Relaxed point defects in InLiSeS15Mg14 (Cm)

Each is one defect in a periodic cell, named by the atoms that it adds and removes. Nearby atoms may have rearranged, and its site needn't be the most stable one. Unless it was free, the lattice is the bulk crystal's, which may come from another functional.

One Mg vacancy (In4Li4Mg55S60Se4, charge -2), loosely relaxed in r2SCAN:
127
Lattice="8.0376 -8.0418 0.0047 8.0376 8.0418 0.0047 0.0135 0 22.6665" pbc="T T T"
Li 4.014 0.022 0.002
In 8.012 -0.014 0.023
In 12.031 4.036 0.024
In 11.95 -4.014 0.068
In 0.078 0.003 0.095
Se 6.116 -4.029 1.432
S 9.996 -4.047 1.426
S 6.009 -0.003 1.449
S 14.035 -0.007 1.439
Se 6.125 4.018 1.411
Se 10.141 -0.009 1.451
S 10.021 4.047 1.458
Se 2.087 0.156 1.552
Mg 10.057 -2.172 2.883
Mg 2.018 -1.957 2.872
Mg 6.036 -1.958 2.924
Mg 14.074 -1.96 2.91
Mg 10.054 2.079 2.915
Mg 14.138 1.929 2.96
Mg 5.97 1.968 2.95
S 4.027 -2.015 4.332
S 8.047 -2.018 4.333
S 12.066 -2.008 4.33
S 8.053 2.019 4.322
S 12.054 1.995 4.327
S 8.043 6.011 4.329
S 7.996 -6.029 4.372
S 4.066 1.983 4.356
Mg 8.06 -7.997 5.672
Mg 8.033 -4.077 5.692
Mg 4.044 -4.027 5.704
Mg 4.02 0.041 5.692
Mg 8.051 -0.003 5.703
Mg 12.061 -0.012 5.721
Mg 4.029 3.954 5.662
Mg 8.027 4.02 5.72
S 10.057 -4.014 7.146
S 10.056 4.013 7.143
S 6.023 -4.014 7.169
S 2.015 -0.017 7.159
S 6.05 -0.015 7.154
S 10.051 0.001 7.157
S 14.07 -0.018 7.154
S 6.031 4.025 7.161
Mg 6.035 -2.01 8.54
Mg 10.053 -2.022 8.526
Mg 2.015 2.011 8.501
Mg 6.032 2.004 8.515
Mg 10.053 2.012 8.535
Mg 14.074 2 8.519
Mg 6.031 6.029 8.534
Mg 10.053 6.026 8.53
S 8.044 -6.034 9.957
S 4.021 -2.012 9.971
S 8.047 -2.011 9.972
S 12.058 -2.011 9.973
S 4.022 2.009 9.955
S 8.041 2.009 9.964
S 12.063 2.008 9.967
S 8.043 6.027 9.97
Mg 4.021 4.016 11.35
Mg 8.044 -8.04 11.351
Mg 8.044 -4.027 11.351
Mg 4.019 0.004 11.35
Mg 8.042 0 11.358
Mg 12.061 -0.001 11.359
Mg 8.04 4.018 11.357
Mg 12.061 4.017 11.359
S 6.034 -4.023 12.774
S 10.05 -4.024 12.778
S 2.013 0.003 12.774
S 6.029 0.002 12.775
S 10.051 0 12.781
S 14.071 0 12.78
S 6.03 4.02 12.775
S 10.05 4.02 12.779
Mg 10.05 -6.031 14.188
Mg 6.032 -2.011 14.179
Mg 10.048 -2.013 14.184
Mg 14.068 -2.011 14.187
Mg 6.029 2.011 14.183
Mg 10.05 2.01 14.186
Mg 14.07 2.01 14.188
Mg 10.051 6.033 14.183
S 8.039 -6.033 15.589
S 4.023 -2.015 15.584
S 8.038 -2.008 15.588
S 12.057 -2.019 15.589
S 4.021 2.018 15.587
S 8.04 2.006 15.585
S 12.059 2.016 15.589
S 8.041 6.038 15.585
Mg 8.041 -4.021 17.009
Mg 12.056 -4.021 17.034
Mg 4.023 0.002 16.999
Mg 8.033 0 17.019
Mg 12.062 -0.003 17
Mg 16.078 0.003 17.028
Mg 8.044 4.023 16.998
Mg 12.057 4.021 17.024
S 6.036 -4.02 18.398
S 10.035 -4.023 18.409
S 2.025 0.001 18.388
S 6.017 0.005 18.4
S 10.057 0.001 18.387
S 14.056 0 18.398
S 6.048 4.024 18.391
S 10.038 4.024 18.403
Mg 6.02 -2.01 19.835
Mg 10.057 -2.003 19.84
Mg 6.023 2.024 19.843
Mg 10.047 2.003 19.828
Mg 14.071 2.008 19.845
Mg 6.041 6.03 19.843
Mg 10.041 6.044 19.842
Mg 10.046 -6.042 19.859
S 8.027 -6.049 21.198
S 4.013 -1.991 21.21
S 8.032 -2.012 21.191
S 12.066 -2.003 21.19
S 4.025 2.016 21.198
S 8.045 2.008 21.207
S 12.048 2.017 21.209
S 8.045 6.039 21.209
Li 8.188 -4.036 22.61
Li 12.169 -0.01 22.596
Li 8.145 4.034 22.592

One Mg vacancy (In4Li4Mg55S60Se4, charge -1, atomic moments summing to 0.6 μB), relaxed in r2SCAN:
127
Lattice="8.0376 -8.0418 0.0047 8.0376 8.0418 0.0047 0.0135 0 22.6665" pbc="T T T"
In 8.012 -8.01 0.032
In 3.997 -3.996 0.019
In 11.99 -4.01 0.031
In 8.004 -0.011 0.023
Li 4.067 0.1 0.003
S 10.022 -4.101 1.41
Se 6.126 -4.029 1.432
S 14.008 -0.024 1.434
Se 6.13 4.01 1.41
S 6.001 0.003 1.47
Se 10.127 -0.025 1.463
S 10.032 4.1 1.477
Se 2.004 0.25 1.59
Mg 10.071 -2.194 2.895
Mg 6.044 -1.96 2.93
Mg 14.061 -1.98 2.914
Mg 14.103 1.922 2.919
Mg 10.054 2.088 2.908
Mg 2 -1.955 2.956
Mg 5.972 1.974 2.967
S 8.022 -6.118 4.306
S 8.06 -2.05 4.32
S 4.032 -1.99 4.331
S 12.066 -2.012 4.332
S 4.039 1.995 4.343
S 8.058 2.008 4.315
S 12.065 1.999 4.313
S 8.021 5.995 4.338
Mg 8.088 -4.106 5.668
Mg 4.048 -4.021 5.701
Mg 0.022 -0.015 5.716
Mg 8.057 -0.019 5.7
Mg 12.055 -0.008 5.723
Mg 4.025 0.062 5.711
Mg 4.051 3.955 5.682
Mg 8.033 3.994 5.738
S 6.06 -4.04 7.113
S 10.069 -4.027 7.135
S 6.056 -0.022 7.138
S 10.051 -0.005 7.144
S 14.067 -0.013 7.146
S 10.069 4.011 7.13
S 2.019 -0.02 7.159
S 6.041 4.022 7.163
Mg 6.048 -2.03 8.519
Mg 10.053 -2.026 8.529
Mg 2.019 2.007 8.521
Mg 6.037 1.994 8.524
Mg 10.055 2.007 8.536
Mg 14.075 2.003 8.529
Mg 6.034 6.029 8.546
Mg 10.059 6.017 8.541
S 8.043 -6.034 9.954
S 4.037 -2.022 9.951
S 8.046 -2.017 9.959
S 12.057 -2.013 9.965
S 4.028 2.003 9.952
S 8.046 2.006 9.957
S 12.065 2.008 9.957
S 8.048 6.028 9.965
Mg 4.025 -0.006 11.349
Mg 8.043 -4.026 11.357
Mg 0.006 0.001 11.353
Mg 8.042 -0.005 11.357
Mg 12.059 -0.001 11.361
Mg 4.022 4.014 11.353
Mg 8.041 4.015 11.359
Mg 12.063 4.016 11.362
S 6.034 -4.023 12.775
S 10.05 -4.024 12.778
S 2.016 0.003 12.771
S 6.031 0 12.774
S 10.05 -0.001 12.779
S 14.069 0.001 12.779
S 6.031 4.019 12.774
S 10.051 4.02 12.777
Mg 10.049 -6.031 14.19
Mg 6.031 -2.011 14.179
Mg 10.048 -2.014 14.185
Mg 14.068 -2.012 14.184
Mg 6.03 2.011 14.182
Mg 10.05 2.009 14.185
Mg 14.068 2.011 14.188
Mg 10.05 6.034 14.181
S 8.036 -6.03 15.598
S 4.021 -2.013 15.587
S 8.037 -2.005 15.593
S 12.059 -2.016 15.594
S 4.023 2.02 15.593
S 8.04 2.008 15.594
S 12.058 2.017 15.598
S 8.04 6.038 15.59
Mg 8.031 -4.014 17.006
Mg 12.059 -4.017 17.027
Mg 4.027 0.003 16.992
Mg 8.033 0 17.016
Mg 12.059 -0.002 16.998
Mg 16.073 0.002 17.02
Mg 8.046 4.025 16.996
Mg 12.054 4.026 17.017
S 6.025 -4.002 18.417
S 10.032 -4.015 18.41
S 2.024 0.001 18.389
S 6.017 0.004 18.414
S 10.056 0.005 18.401
S 14.054 0.002 18.412
S 6.051 4.029 18.406
S 10.039 4.03 18.419
Mg 10.047 -6.035 19.821
Mg 2.016 -1.99 19.825
Mg 6.006 -1.996 19.85
Mg 10.047 -2 19.83
Mg 6.032 2.023 19.83
Mg 10.042 2.006 19.825
Mg 14.051 2.019 19.826
Mg 6.043 6.033 19.837
S 8.024 -6.03 21.183
S 8.028 -2.014 21.208
S 12.063 -1.997 21.196
S 4.019 2.02 21.188
S 8.042 2.012 21.223
S 12.042 2.028 21.224
S 8.059 6.049 21.233
S 3.994 -1.946 21.262
Li 8.177 -4.042 22.597
Li 12.137 -0.005 22.591
Li 8.159 4.031 22.604

One In vacancy (In3Li4Mg56S60Se4, charge -3), relaxed in r2SCAN:
127
Lattice="8.0376 -8.0418 0.0047 8.0376 8.0418 0.0047 0.0135 0 22.6665" pbc="T T T"
Li 12.02 -0.002 0.013
Se 2.106 -0.002 1.417
Se 10.016 -0.001 1.375
Se 6.111 -4.033 1.467
S 10.051 -4.03 1.481
S 14.046 0 1.459
Se 6.113 4.033 1.467
S 10.053 4.028 1.481
S 5.92 0 1.556
Mg 10.048 -1.947 2.817
Mg 10.048 1.944 2.817
Mg 10.092 -5.979 2.904
Mg 14.043 -1.952 2.912
Mg 6.036 -1.882 2.876
Mg 6.036 1.881 2.876
Mg 14.045 1.952 2.913
Mg 10.09 5.977 2.905
S 8.051 -6.035 4.336
S 8.049 6.035 4.337
S 4.016 -2.028 4.392
S 8.056 -2.044 4.358
S 12.056 -2.002 4.369
S 4.017 2.026 4.392
S 8.056 2.042 4.359
S 12.057 2.001 4.368
Mg 8.04 -4.025 5.717
Mg 12.066 -4.005 5.731
Mg 0.021 0 5.705
Mg 4.023 -0.001 5.713
Mg 8.059 -0.001 5.662
Mg 12.044 0 5.723
Mg 8.04 4.024 5.717
Mg 12.066 4.003 5.73
S 6.049 0 7.144
S 6.036 -4.031 7.175
S 10.049 -4.022 7.174
S 2.011 0 7.17
S 10.042 0 7.17
S 14.078 0 7.16
S 6.036 4.03 7.175
S 10.05 4.022 7.174
Mg 2.017 -2.012 8.544
Mg 6.038 -2.005 8.53
Mg 10.045 -2.009 8.543
Mg 2.017 2.012 8.544
Mg 6.038 2.004 8.53
Mg 10.045 2.009 8.543
Mg 14.073 -2.003 8.551
Mg 14.073 2.002 8.552
S 8.043 -6.031 9.973
S 4.029 -2.01 9.964
S 8.038 -2.009 9.969
S 12.058 -2.009 9.971
S 4.029 2.009 9.965
S 8.038 2.009 9.969
S 12.058 2.009 9.971
S 8.043 6.031 9.973
Mg 4.024 -4.021 11.37
Mg 8.041 -4.018 11.371
Mg 4.028 0 11.369
Mg 8.041 0 11.368
Mg 12.058 0 11.376
Mg 4.024 4.021 11.37
Mg 8.041 4.017 11.371
Mg 8.043 8.042 11.37
S 6.034 -4.016 12.773
S 10.049 -4.017 12.774
S 2.013 0 12.762
S 6.036 0 12.768
S 10.047 0 12.77
S 14.072 0 12.77
S 6.034 4.016 12.773
S 10.048 4.016 12.774
Mg 6.038 -6.031 14.194
Mg 10.048 -6.032 14.196
Mg 6.04 -2.004 14.205
Mg 10.044 -2.003 14.207
Mg 6.04 2.003 14.205
Mg 10.044 2.003 14.207
Mg 6.038 6.031 14.194
Mg 10.048 6.032 14.196
S 8.043 -6.036 15.578
S 4.019 -2.006 15.56
S 8.042 -1.996 15.589
S 12.064 -2.005 15.563
S 4.019 2.005 15.56
S 8.042 1.995 15.589
S 12.064 2.004 15.563
S 8.043 6.035 15.578
Mg 8.049 -4.012 17.031
Mg 12.059 -4.021 17.008
Mg 4.024 -0.001 17.022
Mg 12.07 0 17.025
Mg 16.079 -0.001 17.04
Mg 8.049 4.01 17.031
Mg 12.059 4.02 17.008
Mg 8.04 0 17.092
S 6.024 -4.032 18.346
S 6.024 4.031 18.346
S 10.064 -4.031 18.363
S 2.015 -0.001 18.395
S 5.996 -0.002 18.394
S 10.091 -0.001 18.383
S 14.072 0.001 18.411
S 10.064 4.029 18.363
Mg 6.037 -5.994 19.834
Mg 10.05 -6.009 19.837
Mg 6.038 5.994 19.832
Mg 10.05 6.008 19.837
Mg 6.119 -2.027 19.882
Mg 9.977 -2.003 19.889
Mg 6.12 2.024 19.88
Mg 9.976 2.002 19.889
S 8.047 -2.123 21.148
S 8.046 2.12 21.149
S 8.041 -6.022 21.219
S 4.015 -2.014 21.187
S 12.078 -2.007 21.198
S 4.017 2.013 21.186
S 12.077 2.005 21.199
S 8.04 6.021 21.218
Li 8.155 -3.931 22.565
Li 4.272 -0.001 22.629
Li 8.154 3.931 22.564
In 12.052 -4.021 22.658
In 16.067 -0.001 22.658
In 12.054 4.019 22.656

One In vacancy (In3Li4Mg56S60Se4, charge -2, atomic moments summing to 0.6 μB), relaxed in r2SCAN:
127
Lattice="8.0376 -8.0418 0.0047 8.0376 8.0418 0.0047 0.0135 0 22.6665" pbc="T T T"
Se 2.163 -0.001 1.403
Se 9.61 -0.002 1.39
S 13.999 0 1.436
Se 6.111 -4.027 1.461
S 10.038 -4.028 1.469
S 6.382 0 1.546
Se 6.113 4.027 1.459
S 10.038 4.027 1.467
Mg 10.064 -5.982 2.896
Mg 9.956 -2.007 2.855
Mg 14.04 -1.951 2.899
Mg 6.093 -1.923 2.911
Mg 6.09 1.924 2.91
Mg 9.954 2.004 2.853
Mg 14.04 1.951 2.899
Mg 10.063 5.98 2.896
S 8.033 -6.043 4.319
S 4.032 -1.999 4.326
S 12.012 -1.981 4.299
S 4.031 1.998 4.327
S 12.011 1.98 4.297
S 8.032 6.043 4.32
S 8.044 -2.056 4.422
S 8.042 2.056 4.42
Mg 12.053 -4.005 5.677
Mg 0.003 0 5.71
Mg 4.01 -0.001 5.719
Mg 8.045 0 5.726
Mg 12.022 0 5.713
Mg 12.053 4.005 5.675
Mg 8.026 -4.062 5.751
Mg 8.026 4.062 5.751
S 5.999 -4.044 7.146
S 10.059 -4.036 7.145
S 6.019 0 7.149
S 14.052 0 7.132
S 6 4.043 7.146
S 10.06 4.036 7.145
S 2 0 7.15
S 10.045 0 7.171
Mg 2.017 -2.009 8.548
Mg 6.021 -2.019 8.53
Mg 10.047 -2.023 8.542
Mg 2.017 2.009 8.548
Mg 6.021 2.019 8.531
Mg 10.047 2.023 8.542
Mg 14.051 -1.998 8.551
Mg 14.051 1.997 8.551
S 8.032 -2.018 9.949
S 8.032 2.017 9.95
S 8.033 -6.032 9.953
S 4.023 -2.011 9.966
S 12.05 -2.01 9.973
S 4.023 2.011 9.967
S 12.05 2.01 9.972
S 8.033 6.032 9.953
Mg 4.025 -4.021 11.382
Mg 8.042 -4.022 11.37
Mg 0.006 0 11.362
Mg 4.032 0 11.377
Mg 8.042 -0.001 11.356
Mg 12.055 0 11.385
Mg 4.026 4.021 11.382
Mg 8.042 4.021 11.37
S 6.04 -4.018 12.779
S 10.047 -4.019 12.779
S 2.013 -0.001 12.764
S 6.045 -0.001 12.772
S 10.041 0 12.773
S 14.075 0 12.774
S 6.041 4.018 12.779
S 10.047 4.018 12.779
Mg 6.047 -6.033 14.2
Mg 2.018 -2.008 14.197
Mg 6.054 -2.005 14.21
Mg 10.049 -2.005 14.211
Mg 2.018 2.007 14.197
Mg 6.054 2.004 14.209
Mg 10.05 2.004 14.211
Mg 6.048 6.032 14.2
S 8.051 -6.041 15.593
S 4.031 -2.006 15.57
S 8.052 -2.004 15.607
S 12.072 -2.007 15.574
S 4.031 2.004 15.569
S 8.052 2.003 15.607
S 12.072 2.005 15.575
S 8.052 6.04 15.593
Mg 4.034 -4.021 17.006
Mg 8.061 -4.024 17.039
Mg 0.014 -0.001 17.041
Mg 4.041 -0.001 17.021
Mg 12.08 -0.001 17.024
Mg 4.034 4.019 17.005
Mg 8.061 4.022 17.039
Mg 8.053 0 17.085
S 6.034 -4.04 18.37
S 10.079 -4.042 18.384
S 2.031 -0.001 18.409
S 6.012 -0.002 18.405
S 10.101 0 18.394
S 14.077 0.002 18.431
S 6.033 4.04 18.37
S 10.079 4.04 18.384
Mg 6.036 -6.004 19.844
Mg 2.036 -2.019 19.838
Mg 2.036 2.018 19.839
Mg 6.036 6.006 19.841
Mg 6.146 -2.031 19.869
Mg 9.968 -2.013 19.868
Mg 6.146 2.029 19.866
Mg 9.965 2.012 19.868
S 8.052 -6.026 21.229
S 8.059 -2.106 21.176
S 4.047 -1.997 21.212
S 12.059 -2.005 21.221
S 4.048 2 21.211
S 12.056 2.004 21.22
S 8.056 2.097 21.175
S 8.052 6.023 21.227
Li 8.147 -3.946 22.547
Li 8.147 3.939 22.542
Li 4.504 0.002 22.612
Li 11.893 0 22.618
In 12.053 4.028 22.647
In 12.05 -4.029 22.651
In 16.07 -0.002 22.653

One interstitial S atom (In4Li4Mg56S61Se4, charge -2), loosely relaxed in r2SCAN:
129
Lattice="8.0376 -8.0418 0.0047 8.0376 8.0418 0.0047 0.0135 0 22.6665" pbc="T T T"
In 12.044 -4.013 0.04
In 12.043 4.015 0.04
Li 12.157 0.005 0.144
Se 9.786 0.001 1.181
S 14.369 0.001 1.236
Se 2.223 0 1.428
S 5.866 0.001 1.425
Se 6.104 -4.09 1.484
S 10.062 -3.945 1.5
S 10.061 3.945 1.501
Se 6.102 4.091 1.482
Mg 10.042 -5.952 2.921
Mg 6.067 -1.961 2.907
Mg 6.067 1.963 2.906
Mg 10.041 5.952 2.922
Mg 10.315 -1.888 2.989
Mg 13.846 -1.798 2.99
S 12.067 0.001 2.995
Mg 13.846 1.799 2.993
Mg 10.315 1.888 2.991
S 7.999 -6.03 4.303
S 8.108 -2.003 4.298
S 4.036 -1.915 4.332
S 4.036 1.915 4.332
S 8.107 2.003 4.299
S 7.999 6.031 4.302
S 12.076 -2.415 4.712
S 12.076 2.416 4.714
Mg 12.06 0 5.5
Mg 8.033 -4.016 5.699
Mg 0.013 0 5.691
Mg 8.071 0 5.7
Mg 8.033 4.016 5.699
Mg 4.021 0.001 5.771
Mg 4.033 -3.706 5.971
Mg 4.033 3.707 5.97
S 10.074 0 7.112
S 14.066 0 7.098
S 9.977 -4.116 7.248
S 2.002 0 7.183
S 6.056 0 7.171
S 9.977 4.116 7.249
S 6.11 -3.924 7.261
S 6.11 3.924 7.261
Mg 10.068 -2.011 8.484
Mg 14.058 -2.004 8.484
Mg 10.068 2.011 8.483
Mg 14.058 2.004 8.483
Mg 10.001 -6.081 8.63
Mg 6.085 -1.951 8.629
Mg 6.085 1.952 8.628
Mg 10 6.081 8.631
S 12.062 -2.014 9.94
S 12.062 2.014 9.94
S 7.986 -6.054 10.007
S 4.023 -1.99 9.993
S 8.099 -1.988 10.007
S 4.023 1.99 9.993
S 8.099 1.987 10.007
S 7.985 6.054 10.007
Mg 12.06 -4.01 11.348
Mg 12.06 0 11.325
Mg 12.061 4.01 11.347
Mg 8.04 -4.021 11.354
Mg 4.022 0 11.399
Mg 8.078 0 11.4
Mg 16.041 0 11.405
Mg 8.041 4.02 11.354
S 6.029 -4.021 12.77
S 10.051 -4.02 12.771
S 1.998 0 12.783
S 6.045 0 12.786
S 10.082 0 12.79
S 14.036 0 12.793
S 6.029 4.021 12.77
S 10.052 4.02 12.771
Mg 10.042 -6.025 14.175
Mg 6.037 -2.017 14.174
Mg 10.053 -2.01 14.177
Mg 14.064 -2.012 14.18
Mg 6.037 2.017 14.175
Mg 10.053 2.01 14.177
Mg 14.064 2.012 14.18
Mg 10.042 6.025 14.174
S 8.038 -6.038 15.577
S 4.019 -2.03 15.559
S 8.042 -2.003 15.578
S 12.057 -1.99 15.574
S 4.019 2.03 15.56
S 8.042 2.003 15.578
S 12.057 1.991 15.574
S 8.038 6.038 15.577
Mg 4.019 0 16.935
Mg 8.045 -4.021 16.983
Mg 12.051 -3.992 16.974
Mg 8.044 0 17.014
Mg 12.063 0 17.021
Mg 16.065 0 17.017
Mg 8.044 4.021 16.983
Mg 12.051 3.992 16.974
S 6.023 -4.069 18.337
S 2.039 0 18.345
S 6.022 4.07 18.337
S 10.052 -3.978 18.361
S 5.994 0 18.353
S 10.054 0 18.406
S 14.063 0 18.422
S 10.052 3.978 18.361
Mg 5.975 -2.058 19.727
Mg 2.049 -2.038 19.74
Mg 2.05 2.038 19.74
Mg 5.976 2.058 19.727
Mg 6.04 -6.028 19.858
Mg 10.036 -1.994 19.861
Mg 10.036 1.995 19.861
Mg 6.04 6.028 19.858
S 8.123 -5.97 21.122
S 7.939 -2.074 21.101
S 7.939 2.074 21.101
S 8.122 5.97 21.123
S 4.017 -2.029 21.167
S 12.057 -1.994 21.228
S 4.017 2.031 21.167
S 12.057 1.994 21.229
In 0.219 0 22.523
Li 4.11 0.001 22.517
In 7.769 0 22.501
Li 8.153 -4.005 22.639
Li 8.152 4.005 22.639

One interstitial S atom (In4Li4Mg56S61Se4, charge -1, atomic moments summing to 0.7 μB), loosely relaxed in r2SCAN:
129
Lattice="8.0376 -8.0418 0.0047 8.0376 8.0418 0.0047 0.0135 0 22.6665" pbc="T T T"
In 12.056 -4.015 0.042
In 12.057 4.014 0.042
S 5.45 0 1.233
Se 6.157 -3.993 1.462
S 10.067 -3.948 1.506
Se 2.09 0 1.468
S 14.177 0 1.469
S 10.067 3.948 1.506
Se 6.157 3.993 1.461
S 11.215 0 1.903
Se 8.492 0 1.988
Mg 6.235 -1.791 2.834
Mg 6.235 1.791 2.834
Mg 2.104 -2.102 2.945
Mg 2.104 2.102 2.945
Mg 14.082 -1.961 2.964
Mg 10.176 -1.926 2.984
Mg 10.175 1.926 2.983
Mg 14.082 1.961 2.964
S 8.109 -6.028 4.346
S 4.156 -1.977 4.305
S 4.156 1.977 4.305
S 8.109 6.028 4.346
S 8.123 -2.084 4.494
S 12.173 -2.081 4.5
S 8.123 2.083 4.494
S 12.173 2.081 4.499
Mg 0.081 0 5.727
Mg 4.086 0 5.726
Mg 8.098 -4.077 5.824
Mg 4.136 -3.93 5.787
Mg 8.113 0 5.788
Mg 12.132 0 5.782
Mg 4.136 3.929 5.787
Mg 8.098 4.077 5.825
S 10.139 -4.073 7.199
S 6.103 -4.016 7.248
S 2.08 0 7.161
S 6.074 0 7.188
S 10.123 0 7.208
S 14.162 0 7.19
S 6.103 4.017 7.249
S 10.139 4.073 7.199
Mg 6.077 -6.044 8.586
Mg 2.068 -1.983 8.586
Mg 6.088 -1.993 8.59
Mg 10.107 -2.034 8.554
Mg 2.068 1.984 8.586
Mg 6.088 1.993 8.59
Mg 10.107 2.034 8.554
Mg 6.077 6.045 8.586
S 8.09 -6.039 9.998
S 4.072 -2 10.002
S 8.102 -2.01 9.988
S 12.1 -2.011 9.994
S 4.072 2 10.002
S 8.102 2.011 9.988
S 12.1 2.011 9.994
S 8.09 6.04 9.998
Mg 4.051 -4.02 11.377
Mg 8.072 -4.02 11.376
Mg 0.032 0.001 11.387
Mg 4.057 0.001 11.395
Mg 8.079 0.001 11.375
Mg 12.081 0 11.378
Mg 4.051 4.021 11.377
Mg 8.072 4.021 11.376
S 6.06 -4.02 12.784
S 10.076 -4.018 12.789
S 2.041 0.001 12.789
S 6.067 0.001 12.788
S 10.075 0.001 12.786
S 14.089 0.001 12.785
S 6.06 4.021 12.784
S 10.075 4.019 12.789
Mg 6.042 -6.034 14.179
Mg 2.023 -2.012 14.179
Mg 6.042 -2.01 14.184
Mg 10.057 -2.004 14.184
Mg 2.023 2.013 14.179
Mg 6.042 2.011 14.184
Mg 10.057 2.005 14.184
Mg 6.042 6.035 14.179
S 8.05 -6.044 15.578
S 4.027 -2.02 15.582
S 8.047 -1.997 15.584
S 12.066 -1.999 15.576
S 4.027 2.021 15.582
S 8.047 1.998 15.585
S 12.066 1.999 15.576
S 8.05 6.045 15.578
Mg 8.035 -4.021 16.96
Mg 12.036 -4 16.984
Mg 4.005 0 16.969
Mg 8.033 0 17.015
Mg 12.07 0 16.997
Mg 16.067 0.001 17.012
Mg 8.035 4.022 16.96
Mg 12.036 4 16.984
S 6.024 -4.068 18.337
S 6.025 4.069 18.337
S 10.019 -3.993 18.371
S 2.013 0 18.383
S 5.993 0.001 18.382
S 10.062 0 18.39
S 14.059 0 18.417
S 10.019 3.994 18.371
Mg 5.961 -2.069 19.722
Mg 5.961 2.069 19.723
Mg 10.011 -6.004 19.77
Mg 10.039 -1.995 19.814
Mg 14.06 -2.017 19.829
Mg 10.04 1.995 19.814
Mg 14.06 2.018 19.828
Mg 10.011 6.004 19.77
S 3.975 -2.07 21.136
S 7.957 -2.063 21.099
S 3.975 2.071 21.136
S 7.958 2.062 21.099
S 8.042 -6.006 21.196
S 12.047 -2.01 21.207
S 12.047 2.011 21.207
S 8.042 6.005 21.195
Li 3.784 0.001 22.339
In 7.474 0 22.376
Li 8.179 -4 22.628
In 0.043 -0.001 22.642
Li 12.284 0.002 22.557
Li 8.179 3.999 22.628

One interstitial Se atom (In4Li4Mg56S60Se5, charge -2), loosely relaxed in r2SCAN:
129
Lattice="8.0376 -8.0418 0.0047 8.0376 8.0418 0.0047 0.0135 0 22.6665" pbc="T T T"
In 12.041 -4.014 0.034
In 12.042 4.015 0.034
Li 12.159 0.004 0.184
Se 9.708 0.001 1.169
S 14.442 0.001 1.236
Se 2.252 0 1.428
S 5.827 0 1.421
Se 6.115 -4.071 1.472
S 10.053 -3.967 1.49
S 10.053 3.967 1.49
Se 6.115 4.071 1.472
Mg 10.054 -5.963 2.922
Mg 6.061 -1.949 2.904
Se 12.054 0.001 2.91
Mg 6.061 1.949 2.904
Mg 10.054 5.963 2.922
Mg 10.263 -1.935 2.982
Mg 13.901 -1.839 2.989
Mg 13.9 1.84 2.99
Mg 10.263 1.935 2.983
S 8.019 -6.024 4.316
S 8.092 -2.009 4.31
S 4.041 -1.912 4.339
S 4.04 1.912 4.339
S 8.092 2.01 4.311
S 8.02 6.025 4.316
S 12.078 -2.422 4.713
S 12.077 2.423 4.715
Mg 12.061 0.001 5.528
Mg 8.037 -4.015 5.717
Mg 0.016 0 5.695
Mg 8.074 0 5.702
Mg 8.037 4.016 5.717
Mg 4.025 0 5.78
Mg 4.036 -3.705 5.979
Mg 4.036 3.706 5.978
S 10.074 0 7.121
S 14.07 0 7.107
S 2.004 0 7.189
S 6.061 0 7.178
S 9.981 -4.113 7.26
S 6.113 -3.926 7.273
S 6.113 3.927 7.273
S 9.981 4.113 7.261
Mg 10.069 -2.01 8.495
Mg 14.06 -2.003 8.495
Mg 10.069 2.01 8.494
Mg 14.06 2.003 8.494
Mg 1.966 -1.96 8.632
Mg 6.085 -1.951 8.635
Mg 1.967 1.961 8.631
Mg 6.085 1.951 8.635
S 12.064 -2.012 9.949
S 12.064 2.013 9.949
S 7.989 -6.053 10.013
S 4.025 -1.989 10.001
S 8.099 -1.988 10.013
S 4.025 1.99 10.001
S 8.099 1.988 10.013
S 7.989 6.054 10.013
Mg 12.061 0 11.334
Mg 8.041 -4.021 11.359
Mg 12.061 -4.01 11.353
Mg 4.023 0 11.405
Mg 8.077 0 11.404
Mg 16.044 0 11.408
Mg 8.041 4.021 11.359
Mg 12.061 4.011 11.353
S 6.03 -4.021 12.773
S 10.051 -4.019 12.774
S 1.998 0 12.786
S 6.045 0 12.791
S 10.08 0 12.792
S 14.04 0 12.796
S 6.03 4.021 12.774
S 10.051 4.019 12.774
Mg 10.041 -6.024 14.176
Mg 6.037 -2.018 14.177
Mg 10.05 -2.009 14.179
Mg 14.065 -2.011 14.183
Mg 6.037 2.018 14.178
Mg 10.05 2.009 14.179
Mg 14.065 2.011 14.183
Mg 10.041 6.024 14.176
S 8.038 -6.038 15.578
S 4.017 -2.033 15.557
S 8.041 -2.003 15.58
S 12.056 -1.986 15.569
S 4.018 2.033 15.557
S 8.041 2.004 15.58
S 12.056 1.986 15.569
S 8.038 6.038 15.578
Mg 4.016 0 16.926
Mg 8.042 -4.021 16.985
Mg 12.049 -3.986 16.968
Mg 8.046 0 17.017
Mg 12.063 0 17.021
Mg 16.061 0 17.019
Mg 8.042 4.021 16.985
Mg 12.048 3.986 16.968
S 6.016 -4.08 18.33
S 2.039 0 18.337
S 5.989 0 18.341
S 6.016 4.08 18.33
S 10.054 -3.971 18.355
S 10.057 0 18.406
S 14.06 0 18.422
S 10.054 3.971 18.355
Mg 10.089 -5.999 19.731
Mg 5.965 -2.064 19.708
Mg 5.965 2.063 19.708
Mg 10.088 5.999 19.73
Mg 10.037 -1.992 19.864
Mg 14.074 -2.01 19.867
Mg 10.036 1.992 19.864
Mg 14.074 2.01 19.867
S 8.128 -5.966 21.107
S 7.925 -2.081 21.076
S 7.925 2.08 21.076
S 8.128 5.966 21.107
S 4.014 -2.034 21.155
S 12.056 -1.988 21.238
S 4.015 2.034 21.156
S 12.055 1.989 21.239
In 0.266 0 22.499
Li 4.103 0 22.493
In 7.712 0 22.468
Li 8.154 -4.003 22.62
Li 8.154 4.003 22.62
